Relaxed structures from a DFT study of the bcc Mo(110) / 15 atomic planes of Ta-terminated rock-salt TaN(111) / bcc Mo(110) junction

They can include metastable forms and reference structures, such as a clean host or a free molecule. Learned potentials proposed many of the starting structures, and made any amorphous part.

The stack (Mo60N35Ta40), relaxed in r2SCAN under constraints:
135
Lattice="5.4331 0 0 -2.7166 7.7359 0 0 0 54" pbc="T T F"
Mo 0.906 1.289 6.5
Mo 3.622 1.289 6.5
Mo 0 3.868 6.5
Mo 2.717 3.868 6.5
Mo -0.906 6.447 6.5
Mo 1.811 6.447 6.5
Mo 0 0 8.73
Mo 2.717 0 8.73
Mo -0.906 2.579 8.73
Mo 1.811 2.579 8.73
Mo -1.811 5.157 8.73
Mo 0.906 5.157 8.73
Mo 0.907 1.291 10.962
Mo 3.625 1.288 10.971
Mo 0 3.867 10.968
Mo 2.714 3.869 10.964
Mo -0.905 6.446 10.963
Mo 1.811 6.447 10.961
Mo 2.717 0.001 13.179
Mo -0.903 2.578 13.184
Mo 1.81 2.575 13.204
Mo 0.898 5.159 13.19
Mo 3.606 5.167 13.179
Mo -2.704 7.727 13.189
Mo 3.696 1.239 15.425
Mo 0.968 1.326 15.443
Mo 2.64 3.787 15.431
Mo -0.056 3.952 15.413
Mo -0.951 6.438 15.443
Mo 1.83 6.446 15.412
Ta 0.204 0.164 17.726
Ta 3.113 4.923 17.757
Ta 0.316 6.346 17.847
Ta 2.9 1.763 17.874
Ta 0.422 3.207 17.891
N 2.101 0.171 19.044
N 4.716 1.687 19.005
N -0.626 4.79 19.085
N 2.293 3.388 19.169
N 2.333 6.398 19.202
Ta 1.143 1.794 20.235
Ta 1.227 4.886 20.222
Ta 3.928 0.159 20.392
Ta 4.138 3.232 20.43
Ta -1.251 6.402 20.46
N 2.943 1.777 21.46
N 3.084 4.81 21.528
N 0.396 0.207 21.608
N 0.585 3.354 21.7
N 0.724 6.295 21.765
Ta 2.343 0.146 22.773
Ta -0.577 1.801 22.778
Ta -0.494 4.914 22.839
Ta 2.436 3.241 22.952
Ta 2.518 6.302 23.02
N 1.28 1.672 23.978
N 4.189 0.21 24.124
N 1.372 4.805 24.078
N -1.081 3.359 24.252
N -0.994 6.451 24.326
Ta 3.189 1.843 25.304
Ta 3.285 4.906 25.36
Ta 0.602 0.203 25.498
Ta 0.804 3.234 25.454
Ta 0.844 6.393 25.539
N -0.424 1.822 26.506
N -0.263 4.797 26.591
N 2.545 0.212 26.692
N 2.64 3.363 26.794
N 2.802 6.336 26.879
Ta 1.532 1.768 27.846
Ta 4.488 0.218 27.886
Ta 1.573 4.925 27.932
Ta -0.907 3.254 28.025
Ta -0.811 6.318 28.081
N 3.371 1.707 29.059
N 3.459 4.801 29.134
N 0.902 0.214 29.259
N 1.005 3.355 29.308
N 1.099 6.487 29.408
Ta -0.141 1.858 30.365
Ta -0.058 4.918 30.433
Ta 2.872 3.245 30.546
Ta 2.749 0.276 30.612
Ta 2.954 6.36 30.608
N 1.653 1.864 31.62
N 1.793 4.806 31.685
N 4.696 0.217 31.777
N -0.706 3.35 31.857
N -0.565 6.381 31.927
Ta 3.628 1.759 32.925
Ta 1.165 0.263 32.993
Ta 3.673 4.927 32.957
Ta 1.151 3.274 33.162
Ta 1.236 6.366 33.151
N 0.045 1.762 34.183
N 0.086 4.771 34.217
N 2.993 0.253 34.34
N 3.004 3.37 34.302
N 3.095 6.473 34.381
Ta 2.062 1.814 35.538
Ta 1.956 4.953 35.495
Ta -0.522 6.396 35.511
Ta -0.734 3.237 35.629
Ta 4.89 0.26 35.66
Mo 3.329 1.724 37.941
Mo 1.411 6.837 37.942
Mo 0.548 1.715 37.973
Mo 2.436 4.211 37.972
Mo -0.261 4.374 37.954
Mo -1.317 6.923 37.96
Mo 2.379 0.426 40.207
Mo 5.083 0.435 40.196
Mo 1.481 3.003 40.194
Mo 4.206 2.995 40.206
Mo 0.57 5.587 40.181
Mo 3.283 5.585 40.201
Mo 0.57 1.715 42.425
Mo 3.286 1.715 42.423
Mo -0.332 4.293 42.422
Mo 2.382 4.294 42.417
Mo -1.243 6.874 42.415
Mo 1.475 6.871 42.424
Mo 2.381 0.426 44.656
Mo 5.098 0.426 44.656
Mo 1.475 3.005 44.656
Mo 4.192 3.005 44.656
Mo 0.57 5.584 44.656
Mo 3.287 5.584 44.656
Mo 0.57 1.716 46.886
Mo 3.287 1.716 46.886
Mo -0.336 4.294 46.886
Mo 2.381 4.294 46.886
Mo -1.241 6.873 46.886
Mo 1.475 6.873 46.886

The stack (Mo60N35Ta40), relaxed in r2SCAN under constraints:
135
Lattice="5.4331 0 0 -2.7166 7.7359 0 0 0 54" pbc="T T F"
Mo 0.906 1.289 6.5
Mo 3.622 1.289 6.5
Mo 0 3.868 6.5
Mo 2.717 3.868 6.5
Mo -0.906 6.447 6.5
Mo 1.811 6.447 6.5
Mo 0 0 8.73
Mo 2.717 0 8.73
Mo -0.906 2.579 8.73
Mo 1.811 2.579 8.73
Mo -1.811 5.157 8.73
Mo 0.906 5.157 8.73
Mo 0.907 1.29 10.962
Mo 3.622 1.289 10.959
Mo 0.002 3.869 10.961
Mo 2.72 3.866 10.971
Mo -0.906 6.445 10.968
Mo 1.809 6.447 10.963
Mo 2.712 0.001 13.189
Mo 5.42 0.009 13.177
Mo -0.891 2.569 13.186
Mo 1.814 2.577 13.177
Mo -1.807 5.155 13.183
Mo 0.905 5.152 13.203
Mo 0.863 1.279 15.441
Mo 3.643 1.288 15.41
Mo 2.793 3.816 15.421
Mo 0.065 3.901 15.439
Mo 1.736 6.365 15.428
Mo -0.96 6.529 15.412
Ta -0.699 2.736 17.721
Ta 2.13 1.181 17.848
Ta 2.211 7.497 17.753
Ta 1.994 4.337 17.87
Ta -0.485 5.779 17.887
N 1.205 2.743 19.049
N 3.811 4.258 18.997
N -1.532 7.362 19.084
N 4.14 1.24 19.2
N 1.385 5.958 19.162
Ta 0.234 4.365 20.231
Ta 0.325 7.456 20.211
Ta 3.034 2.748 20.404
Ta 3.231 5.801 20.423
Ta 0.561 1.237 20.462
N 2.03 4.362 21.459
N 2.176 7.378 21.523
N -0.497 2.776 21.614
N -0.329 5.929 21.694
N 2.53 1.132 21.751
Ta 1.446 2.726 22.767
Ta -1.483 4.368 22.77
Ta -1.406 7.493 22.832
Ta 4.318 1.129 23.016
Ta 1.517 5.819 22.953
N 0.37 4.243 23.977
N 3.282 2.784 24.124
N 0.45 7.38 24.078
N -1.993 5.929 24.238
N 0.799 1.301 24.313
Ta 2.272 4.423 25.297
Ta 2.372 7.478 25.343
Ta -0.116 5.807 25.447
Ta 2.639 1.233 25.533
Ta -0.315 2.785 25.501
N -1.342 4.406 26.51
N -1.185 7.371 26.586
N 1.623 2.788 26.685
N 1.714 5.942 26.784
N 4.587 1.171 26.86
Ta 0.606 4.343 27.837
Ta 3.561 2.792 27.87
Ta 0.645 7.506 27.923
Ta -1.844 5.835 28.027
Ta 0.973 1.154 28.073
N 2.446 4.276 29.057
N 2.522 7.383 29.132
N -0.037 2.792 29.247
N 0.078 5.933 29.292
N 2.875 1.334 29.393
Ta -1.073 4.447 30.354
Ta -0.989 7.493 30.417
Ta 1.934 5.819 30.538
Ta 4.728 1.209 30.6
Ta 1.8 2.851 30.604
N 0.715 4.444 31.619
N 0.857 7.383 31.677
N 3.743 2.8 31.757
N -1.647 5.935 31.847
N 1.215 1.215 31.911
Ta 2.684 4.34 32.909
Ta 2.731 7.511 32.948
Ta 0.211 2.829 32.968
Ta 3.01 1.211 33.14
Ta 0.203 5.856 33.16
N -0.895 4.336 34.171
N -0.857 7.354 34.209
N 2.04 2.833 34.323
N 2.061 5.95 34.287
N 4.868 1.319 34.374
Ta 1.251 1.239 35.502
Ta 1.116 4.395 35.523
Ta 1.013 7.533 35.483
Ta -1.682 5.816 35.618
Ta 3.945 2.841 35.65
Mo 3.185 1.677 37.933
Mo 2.386 4.299 37.931
Mo -1.204 6.947 37.944
Mo 0.457 1.761 37.951
Mo -0.393 4.289 37.962
Mo 1.493 6.785 37.958
Mo 2.345 0.426 40.17
Mo 5.057 0.422 40.189
Mo 1.437 3 40.195
Mo 4.141 3.009 40.187
Mo 0.539 5.577 40.184
Mo 3.264 5.568 40.196
Mo 0.53 1.713 42.404
Mo 3.248 1.71 42.414
Mo -0.373 4.29 42.415
Mo 2.343 4.289 42.413
Mo -1.276 6.868 42.412
Mo 1.439 6.869 42.407
Mo 2.344 0.422 44.646
Mo 5.061 0.422 44.646
Mo 1.438 3.001 44.646
Mo 4.155 3.001 44.646
Mo 0.533 5.58 44.646
Mo 3.249 5.58 44.646
Mo 0.533 1.712 46.877
Mo 3.249 1.712 46.877
Mo -0.373 4.29 46.877
Mo 2.344 4.29 46.877
Mo -1.278 6.869 46.877
Mo 1.438 6.869 46.877

The stack (Mo60N35Ta40), relaxed in r2SCAN under constraints:
135
Lattice="5.4331 0 0 -2.7166 7.7359 0 0 0 54" pbc="T T F"
Mo 0.906 1.289 6.5
Mo 3.622 1.289 6.5
Mo 0 3.868 6.5
Mo 2.717 3.868 6.5
Mo -0.906 6.447 6.5
Mo 1.811 6.447 6.5
Mo 0 0 8.73
Mo 2.717 0 8.73
Mo -0.906 2.579 8.73
Mo 1.811 2.579 8.73
Mo -1.811 5.157 8.73
Mo 0.906 5.157 8.73
Mo 0.906 1.29 10.968
Mo 3.625 1.289 10.964
Mo -0.002 3.866 10.962
Mo 2.713 3.87 10.971
Mo -0.906 6.446 10.963
Mo 1.811 6.447 10.96
Mo -0.905 2.583 13.204
Mo 1.808 2.58 13.184
Mo 0.891 5.166 13.188
Mo 3.62 5.157 13.179
Mo -2.71 7.734 13.19
Mo 0.014 7.726 13.179
Mo 0.961 1.206 15.414
Mo 3.697 1.369 15.431
Mo -0.064 3.831 15.442
Mo 2.642 3.919 15.425
Mo 1.79 6.447 15.411
Mo -0.862 6.456 15.443
Ta 0.698 4.99 17.725
Ta 3.222 0.231 17.756
Ta -2.13 6.542 17.846
Ta 0.478 1.946 17.89
Ta 3.432 3.39 17.873
N 1.617 3.466 19.006
N -1.199 4.982 19.043
N 1.527 0.363 19.082
N 4.041 1.764 19.169
N 1.285 6.492 19.202
Ta 5.108 0.267 20.224
Ta -0.243 3.359 20.234
Ta 2.196 1.919 20.429
Ta 2.407 4.995 20.391
Ta -0.564 6.488 20.459
N 3.25 0.343 21.529
N 3.388 3.376 21.459
N 0.505 4.946 21.607
N 0.315 1.8 21.7
N 2.893 6.593 21.766
Ta 1.393 0.24 22.84
Ta 1.476 3.353 22.779
Ta -1.443 5.007 22.772
Ta 3.896 1.912 22.952
Ta 1.098 6.585 23.02
N -0.381 3.481 23.978
N 4.959 0.348 24.078
N 2.143 4.943 24.125
N 1.981 1.794 24.253
N -0.824 6.438 24.326
Ta 3.144 3.311 25.304
Ta 3.048 0.247 25.362
Ta 0.095 1.919 25.454
Ta 0.295 4.949 25.499
Ta 2.771 6.497 25.539
N 1.324 3.33 26.506
N 1.162 0.356 26.591
N -1.649 4.942 26.694
N 3.691 1.791 26.795
N 0.813 6.553 26.88
Ta -0.635 3.387 27.847
Ta 4.759 0.228 27.932
Ta 1.84 4.933 27.888
Ta 1.806 1.9 28.025
Ta -1.007 6.573 28.082
N 2.873 0.353 29.133
N 2.96 3.445 29.061
N -0.106 1.799 29.308
N -0.007 4.94 29.262
N 2.518 6.401 29.408
Ta 0.957 0.235 30.433
Ta 1.038 3.297 30.366
Ta 3.46 1.907 30.547
Ta 3.579 4.875 30.615
Ta 0.662 6.531 30.607
N -0.756 3.289 31.621
N 4.539 0.347 31.687
N 1.632 4.937 31.779
N 1.604 1.804 31.857
N -1.251 6.506 31.926
Ta 2.701 3.396 32.927
Ta 2.658 0.227 32.956
Ta -0.27 4.888 32.995
Ta -0.253 1.879 33.163
Ta 2.381 6.524 33.152
N 0.813 0.382 34.218
N 0.853 3.392 34.184
N 3.328 1.784 34.302
N 3.337 4.9 34.343
N 0.521 6.416 34.379
Ta 4.376 0.201 35.496
Ta -1.163 3.34 35.539
Ta -1.295 6.493 35.512
Ta 1.633 1.917 35.63
Ta 1.442 4.893 35.66
Mo 3.004 3.43 37.942
Mo 2.205 6.053 37.944
Mo 1.161 0.78 37.955
Mo 3.898 0.944 37.971
Mo 0.352 3.44 37.975
Mo -0.5 5.968 37.961
Mo -0.581 2.151 40.195
Mo 2.127 2.16 40.207
Mo -1.479 4.729 40.207
Mo 1.25 4.72 40.198
Mo -2.387 7.303 40.181
Mo 0.334 7.306 40.201
Mo 1.231 0.862 42.422
Mo 3.95 0.86 42.418
Mo 0.329 3.44 42.426
Mo 3.047 3.44 42.422
Mo -0.573 6.017 42.415
Mo 2.142 6.02 42.424
Mo -0.576 2.15 44.656
Mo 2.14 2.15 44.656
Mo -1.482 4.728 44.656
Mo 1.235 4.728 44.656
Mo -2.387 7.307 44.656
Mo 0.329 7.307 44.656
Mo 1.235 0.86 46.886
Mo 3.951 0.86 46.886
Mo 0.329 3.439 46.886
Mo 3.046 3.439 46.886
Mo -0.576 6.018 46.886
Mo 2.14 6.018 46.886

One of the parted halves (Mo30N35Ta40), relaxed in r2SCAN with the first 12 atoms held:
105
Lattice="5.4331 0 0 -2.7166 7.7359 0 0 0 54" pbc="T T F"
Mo 0.906 1.289 6.5
Mo 3.622 1.289 6.5
Mo 0 3.868 6.5
Mo 2.717 3.868 6.5
Mo -0.906 6.447 6.5
Mo 1.811 6.447 6.5
Mo 0 0 8.73
Mo 2.717 0 8.73
Mo -0.906 2.579 8.73
Mo 1.811 2.579 8.73
Mo -1.811 5.157 8.73
Mo 0.906 5.157 8.73
Mo 0.907 1.291 10.963
Mo 3.623 1.29 10.961
Mo 0.002 3.871 10.962
Mo 2.72 3.868 10.971
Mo -0.905 6.447 10.969
Mo 1.809 6.448 10.964
Mo 2.712 0.004 13.19
Mo 5.421 0.012 13.179
Mo -0.89 2.571 13.188
Mo 1.814 2.581 13.18
Mo -1.807 5.159 13.184
Mo 0.907 5.155 13.205
Mo 0.866 1.284 15.444
Mo 3.648 1.294 15.411
Mo 2.792 3.818 15.424
Mo 0.068 3.913 15.441
Mo 1.737 6.375 15.435
Mo -0.962 6.531 15.416
Ta -0.679 2.769 17.73
Ta 2.147 1.227 17.843
Ta 2.231 7.526 17.758
Ta 2.026 4.372 17.874
Ta -0.449 5.817 17.892
N 1.212 2.781 19.042
N 3.843 4.302 19.009
N -1.501 7.403 19.075
N 4.174 1.262 19.205
N 1.418 6 19.176
Ta 0.269 4.404 20.236
Ta 0.347 7.496 20.238
Ta 3.045 2.759 20.375
Ta 3.264 5.855 20.433
Ta 0.592 1.27 20.461
N 2.077 4.376 21.452
N 2.208 7.426 21.536
N -0.483 2.818 21.597
N -0.281 5.957 21.705
N 2.575 1.177 21.779
Ta 1.464 2.756 22.791
Ta -1.448 4.408 22.776
Ta -1.356 7.513 22.842
Ta 1.581 5.841 22.95
Ta 4.375 1.197 23.028
N 0.408 4.3 23.961
N 3.332 2.813 24.136
N 0.519 7.409 24.065
N 0.88 1.3 24.333
N -1.954 5.962 24.26
Ta 2.33 4.424 25.307
Ta 2.421 7.519 25.379
Ta 2.723 1.24 25.543
Ta -0.209 2.824 25.475
Ta -0.058 5.838 25.455
N -1.288 4.397 26.499
N -1.123 7.41 26.581
N 1.733 2.811 26.708
N 1.797 5.958 26.792
N 4.661 1.242 26.889
Ta 0.692 4.371 27.852
Ta 0.727 7.515 27.927
Ta 3.67 2.856 27.98
Ta -1.725 5.857 28.001
Ta 1.064 1.208 28.087
N 2.518 4.387 29.045
N 2.628 7.384 29.086
N 0.139 2.808 29.306
N 0.15 5.934 29.325
N 2.975 1.312 29.418
Ta -0.947 4.375 30.41
Ta -0.911 7.5 30.445
Ta 2.031 5.883 30.548
Ta 4.864 1.164 30.571
Ta 2.066 2.924 30.59
N 0.854 4.422 31.631
N 0.946 7.42 31.676
N 1.267 1.33 31.916
N 3.961 2.762 31.861
N -1.491 5.928 31.869
Ta 2.866 4.373 32.961
Ta -2.559 7.478 32.985
Ta 3.1 1.188 33.176
Ta 0.402 2.938 33.153
Ta 0.37 5.909 33.158
N -0.812 4.404 34.195
N -0.782 7.418 34.225
N -0.465 1.358 34.326
N 2.243 2.766 34.34
N 2.288 5.912 34.372
Ta 1.274 4.37 35.445
Ta 1.249 7.451 35.428
Ta 1.289 1.243 35.531
Ta 4.009 2.834 35.531
Ta -1.363 5.901 35.613

One of the parted halves (Mo30), relaxed in r2SCAN with the first 12 atoms held:
30
Lattice="5.4331 0 0 -2.7166 7.7359 0 0 0 54" pbc="T T F"
Mo 2.344 0.422 44.646
Mo 5.061 0.422 44.646
Mo 1.438 3.001 44.646
Mo 4.155 3.001 44.646
Mo 0.533 5.58 44.646
Mo 3.249 5.58 44.646
Mo 0.533 1.712 46.877
Mo 3.249 1.712 46.877
Mo -0.373 4.29 46.877
Mo 2.344 4.29 46.877
Mo -1.278 6.869 46.877
Mo 1.438 6.869 46.877
Mo 0.533 1.712 38.05
Mo 3.25 1.711 38.049
Mo -0.372 4.291 38.049
Mo 1.438 6.869 38.049
Mo 2.345 4.29 38.05
Mo -1.278 6.869 38.05
Mo 2.344 0.422 40.172
Mo 5.061 0.422 40.173
Mo 1.439 3.001 40.172
Mo 4.155 3.001 40.172
Mo 0.533 5.58 40.172
Mo 3.25 5.58 40.172
Mo 0.533 1.712 42.416
Mo 3.25 1.712 42.416
Mo -0.372 4.29 42.416
Mo 2.344 4.29 42.416
Mo -1.278 6.869 42.416
Mo 1.439 6.869 42.416
